Relaxed structures: La2Co4Ge3P

In La2Co4Ge3P, one La atom in 6 (next to 8 Co, 6 Ge, 4 La and 4 P) was replaced by K, Y or Ce. All runs used one cell of 30 atoms, in which the atoms and the lattice relaxed.

La2Co4Ge3P (P4mm), spin-polarized, relaxed in PBEsol:
{"group": "P4mm", "cell": {"a": 3.976, "c": 10.209}, "sites": [["Co", "2c", 0, 0.5, 0.2321], ["Co", "2c", 0, 0.5, 0.7446], ["Ge", "1a", 0, 0, 0.3534], ["Ge", "1a", 0, 0, 0.6269], ["Ge", "1b", 0.5, 0.5, 0.8617], ["La", "1a", 0, 0, 0.9997], ["La", "1b", 0.5, 0.5, 0.4886], ["P", "1b", 0.5, 0.5, 0.1348]]}

La2Co4Ge3P (started in P4mm), spin-polarized, relaxed in r2SCAN (doubtful):
{"group": "Cmm2", "cell": {"a": 5.778, "b": 5.785, "c": 10.045}, "sites": [["Co", "4c", 0.25, 0.25, 0.2335], ["Co", "4c", 0.25, 0.25, 0.7436], ["Ge", "2a", 0, 0, 0.3527], ["Ge", "2a", 0, 0, 0.6315], ["Ge", "2b", 0, 0.5, 0.8528], ["La", "2a", 0, 0, 0.997], ["La", "2b", 0, 0.5, 0.4901], ["P", "2b", 0, 0.5, 0.1402]]}

K substituting for La (next to 8 Co, 6 Ge, 4 La and 4 P) in La2Co4Ge3P (P4mm), 1 in 6, spin-polarized, relaxed in PBEsol:
{"group": "Cmm2", "cell": {"a": 5.599, "b": 16.788, "c": 10.375}, "sites": [["Co", "4c", 0.25, 0.25, 0.2328], ["Co", "4c", 0.25, 0.25, 0.7443], ["Co", "8f", 0.246, 0.0846, 0.7402], ["Co", "8f", 0.2475, 0.0842, 0.236], ["Ge", "2a", 0, 0, 0.3556], ["Ge", "2a", 0, 0, 0.6243], ["Ge", "2b", 0, 0.5, 0.85], ["Ge", "4e", 0, 0.1675, 0.8613], ["Ge", "4e", 0, 0.3326, 0.6276], ["Ge", "4e", 0, 0.3329, 0.353], ["K", "2a", 0, 0, 0.9963], ["La", "2b", 0, 0.5, 0.4897], ["La", "4e", 0, 0.1675, 0.4888], ["La", "4e", 0, 0.3361, 0.0007], ["P", "2b", 0, 0.5, 0.1458], ["P", "4e", 0, 0.1677, 0.1362]]}

K substituting for La (next to 8 Co, 6 Ge, 4 La and 4 P) in La2Co4Ge3P (P4mm), 1 in 6, spin-polarized, relaxed in r2SCAN (doubtful):
{"group": "Cmm2", "cell": {"a": 5.786, "b": 17.115, "c": 10.294}, "sites": [["Co", "4c", 0.25, 0.25, 0.2336], ["Co", "4c", 0.25, 0.25, 0.7425], ["Co", "8f", 0.2454, 0.0845, 0.7372], ["Co", "8f", 0.2478, 0.084, 0.2396], ["Ge", "2a", 0, 0, 0.3561], ["Ge", "2a", 0, 0, 0.6247], ["Ge", "2b", 0, 0.5, 0.8388], ["Ge", "4e", 0, 0.1674, 0.8536], ["Ge", "4e", 0, 0.3323, 0.3515], ["Ge", "4e", 0, 0.333, 0.6288], ["K", "2a", 0, 0, 0.9961], ["La", "2b", 0, 0.5, 0.4888], ["La", "4e", 0, 0.1677, 0.4897], ["La", "4e", 0, 0.3364, 0.9993], ["P", "2b", 0, 0.5, 0.1562], ["P", "4e", 0, 0.1675, 0.1447]]}

Y substituting for La (next to 8 Co, 6 Ge, 4 La and 4 P) in La2Co4Ge3P (P4mm), 1 in 6, spin-polarized, relaxed in PBEsol:
{"group": "Cmm2", "cell": {"a": 5.603, "b": 16.817, "c": 10.12}, "sites": [["Co", "4c", 0.25, 0.25, 0.231], ["Co", "4c", 0.25, 0.25, 0.7469], ["Co", "8f", 0.2479, 0.0821, 0.2278], ["Co", "8f", 0.2485, 0.0818, 0.7484], ["Ge", "2a", 0, 0, 0.3532], ["Ge", "2a", 0, 0, 0.6259], ["Ge", "2b", 0, 0.5, 0.8697], ["Ge", "4e", 0, 0.1655, 0.866], ["Ge", "4e", 0, 0.3344, 0.6303], ["Ge", "4e", 0, 0.3345, 0.3509], ["La", "2b", 0, 0.5, 0.4884], ["La", "4e", 0, 0.1671, 0.4891], ["La", "4e", 0, 0.3331, 0.9986], ["P", "2b", 0, 0.5, 0.1278], ["P", "4e", 0, 0.1662, 0.1306], ["Y", "2a", 0, 0, 0.9995]]}

Y substituting for La (next to 8 Co, 6 Ge, 4 La and 4 P) in La2Co4Ge3P (P4mm), 1 in 6, spin-polarized, relaxed in r2SCAN (doubtful):
{"group": "Cmm2", "cell": {"a": 5.781, "b": 17.12, "c": 10.011}, "sites": [["Co", "4c", 0.25, 0.25, 0.2318], ["Co", "4c", 0.25, 0.25, 0.7461], ["Co", "8f", 0.2481, 0.0822, 0.2288], ["Co", "8f", 0.2485, 0.0818, 0.7478], ["Ge", "2a", 0, 0, 0.3522], ["Ge", "2a", 0, 0, 0.6281], ["Ge", "2b", 0, 0.5, 0.8641], ["Ge", "4e", 0, 0.165, 0.8608], ["Ge", "4e", 0, 0.3344, 0.3493], ["Ge", "4e", 0, 0.3349, 0.6323], ["La", "2b", 0, 0.5, 0.488], ["La", "4e", 0, 0.1672, 0.49], ["La", "4e", 0, 0.333, 0.9968], ["P", "2b", 0, 0.5, 0.1323], ["P", "4e", 0, 0.1658, 0.136], ["Y", "2a", 0, 0, 0.9983]]}
